Relaxed surfaces of FeSi (P213)

Miller indices refer to the conventional cell with roughly a = 4.4 Å. A slab's termination, or an adsorbate's site, needn't be the most stable one. Unless it was free, the lattice is the bulk crystal's, which may come from another functional.

A (100) slab (8 Fe and 8 Si atoms), relaxed in RPBE:
16
Lattice="4.4748 0 0 0 4.4749 0 0 0 21.8736" pbc="T T F"
Fe 1.63 2.918 7.244
Si 3.874 3.752 7.213
Si 1.543 0.689 7.862
Fe 3.849 1.567 8.1
Si 0.689 2.942 9.398
Fe 2.855 3.877 9.353
Si 2.938 1.541 10.221
Fe 0.615 0.613 10.329
Fe 1.622 2.85 11.545
Si 3.774 3.779 11.653
Si 1.548 0.705 12.476
Fe 3.856 1.64 12.52
Fe 2.863 3.805 13.773
Si 0.694 2.927 14.012
Fe 0.606 0.681 14.63
Si 2.838 1.515 14.661

A (100) slab with C added as an adsorbate (1 C, 16 Fe and 16 Si atoms), relaxed in RPBE with the first 16 atoms held:
33
Lattice="4.4748 4.4749 0 -4.4748 4.4749 0 0 0 21.8736" pbc="T T F"
Fe -2.844 2.918 5.994
Fe 1.63 2.918 5.994
Si -0.601 3.752 5.963
Si -0.601 8.227 5.963
Si -2.932 5.164 6.612
Si 1.543 5.164 6.612
Fe -0.626 1.567 6.85
Fe -0.626 6.041 6.85
Si 0.689 2.942 8.148
Fe -1.62 3.877 8.103
Fe 2.855 3.877 8.103
Si 0.689 7.417 8.148
Si -1.537 1.541 8.971
Si -1.537 6.016 8.971
Fe -3.86 5.088 9.079
Fe 0.615 5.088 9.079
Fe 1.623 2.866 10.304
Fe 1.602 7.325 10.296
Si -0.75 3.789 10.361
Si -0.693 8.234 10.435
Fe -0.643 1.595 11.238
Si -2.926 5.209 11.228
Si 1.584 5.18 11.237
Fe -0.587 6.103 11.31
Si 0.521 3.055 12.502
Fe -1.643 3.813 12.504
Fe 2.853 3.708 12.678
Si 0.713 7.405 12.846
Fe 0.703 0.875 13.442
Fe 0.768 5.097 13.44
Si 2.897 6.017 13.411
Si -1.305 5.819 13.571
C 1.745 2.483 13.775

A (100) slab with C added as an adsorbate (1 C, 16 Fe and 16 Si atoms), relaxed in RPBE with the first 16 atoms held:
33
Lattice="4.4748 4.4749 0 -4.4748 4.4749 0 0 0 21.8736" pbc="T T F"
Fe -2.844 2.918 5.994
Fe 1.63 2.918 5.994
Si -0.601 3.752 5.963
Si -0.601 8.227 5.963
Si -2.932 5.164 6.612
Si 1.543 5.164 6.612
Fe -0.626 1.567 6.85
Fe -0.626 6.041 6.85
Si 0.689 2.942 8.148
Fe -1.62 3.877 8.103
Fe 2.855 3.877 8.103
Si 0.689 7.417 8.148
Si -1.537 1.541 8.971
Si -1.537 6.016 8.971
Fe -3.86 5.088 9.079
Fe 0.615 5.088 9.079
Fe 1.617 2.839 10.297
Fe -2.844 2.861 10.306
Si -0.699 3.782 10.427
Si -0.7 8.248 10.401
Si -2.921 5.155 11.23
Si 1.551 5.178 11.189
Fe -0.63 1.634 11.272
Fe -0.612 6.114 11.279
Fe 2.857 3.831 12.523
Fe -1.587 3.761 12.641
Si 0.731 2.886 12.703
Si 0.692 7.381 12.755
Fe 0.621 0.668 13.371
Fe 0.549 5.09 13.408
Si 2.879 5.963 13.449
Si -1.719 6.149 13.377
C -0.934 4.598 14.193

A (100) slab with C added as an adsorbate (1 C, 16 Fe and 16 Si atoms), relaxed in RPBE with the first 16 atoms held:
33
Lattice="4.4748 4.4749 0 -4.4748 4.4749 0 0 0 21.8736" pbc="T T F"
Fe -2.844 2.918 5.994
Fe 1.63 2.918 5.994
Si -0.601 3.752 5.963
Si -0.601 8.227 5.963
Si -2.932 5.164 6.612
Si 1.543 5.164 6.612
Fe -0.626 1.567 6.85
Fe -0.626 6.041 6.85
Si 0.689 2.942 8.148
Fe -1.62 3.877 8.103
Fe 2.855 3.877 8.103
Si 0.689 7.417 8.148
Si -1.537 1.541 8.971
Si -1.537 6.016 8.971
Fe -3.86 5.088 9.079
Fe 0.615 5.088 9.079
Fe -2.851 2.852 10.312
Fe 1.618 2.85 10.292
Si -0.704 3.774 10.402
Si -0.69 8.235 10.375
Si -2.952 5.159 11.205
Si 1.539 5.201 11.234
Fe -0.638 6.087 11.268
Fe -0.65 1.644 11.361
Fe 2.942 3.809 12.479
Si 0.969 2.911 12.603
Fe -1.61 3.772 12.561
Si 0.658 7.356 12.826
Fe 0.614 0.723 13.37
C -0.568 2.37 13.44
Fe 0.514 5.081 13.363
Si -1.616 5.981 13.45
Si 2.596 5.649 13.76

A (100) slab (16 Fe and 16 Si atoms), relaxed in RPBE with the first 16 atoms held:
32
Lattice="4.4748 4.4749 0 -4.4748 4.4749 0 0 0 21.8736" pbc="T T F"
Fe -2.844 2.918 5.994
Fe 1.63 2.918 5.994
Si -0.601 3.752 5.963
Si -0.601 8.227 5.963
Si -2.932 5.164 6.612
Si 1.543 5.164 6.612
Fe -0.626 1.567 6.85
Fe -0.626 6.041 6.85
Si 0.689 2.942 8.148
Fe -1.62 3.877 8.103
Fe 2.855 3.877 8.103
Si 0.689 7.417 8.148
Si -1.537 1.541 8.971
Si -1.537 6.016 8.971
Fe -3.86 5.088 9.079
Fe 0.615 5.088 9.079
Fe 1.622 2.851 10.294
Fe 1.622 7.325 10.295
Si -0.7 3.777 10.403
Si 3.775 3.777 10.403
Si -2.924 5.178 11.225
Si 1.551 5.179 11.225
Fe -0.616 1.637 11.272
Fe -0.616 6.113 11.272
Fe -1.608 3.801 12.524
Fe 2.866 3.802 12.524
Si 0.698 2.922 12.767
Si 0.698 7.398 12.766
Fe 0.606 0.677 13.382
Fe 0.606 5.152 13.381
Si -1.64 5.988 13.41
Si 2.836 5.987 13.41
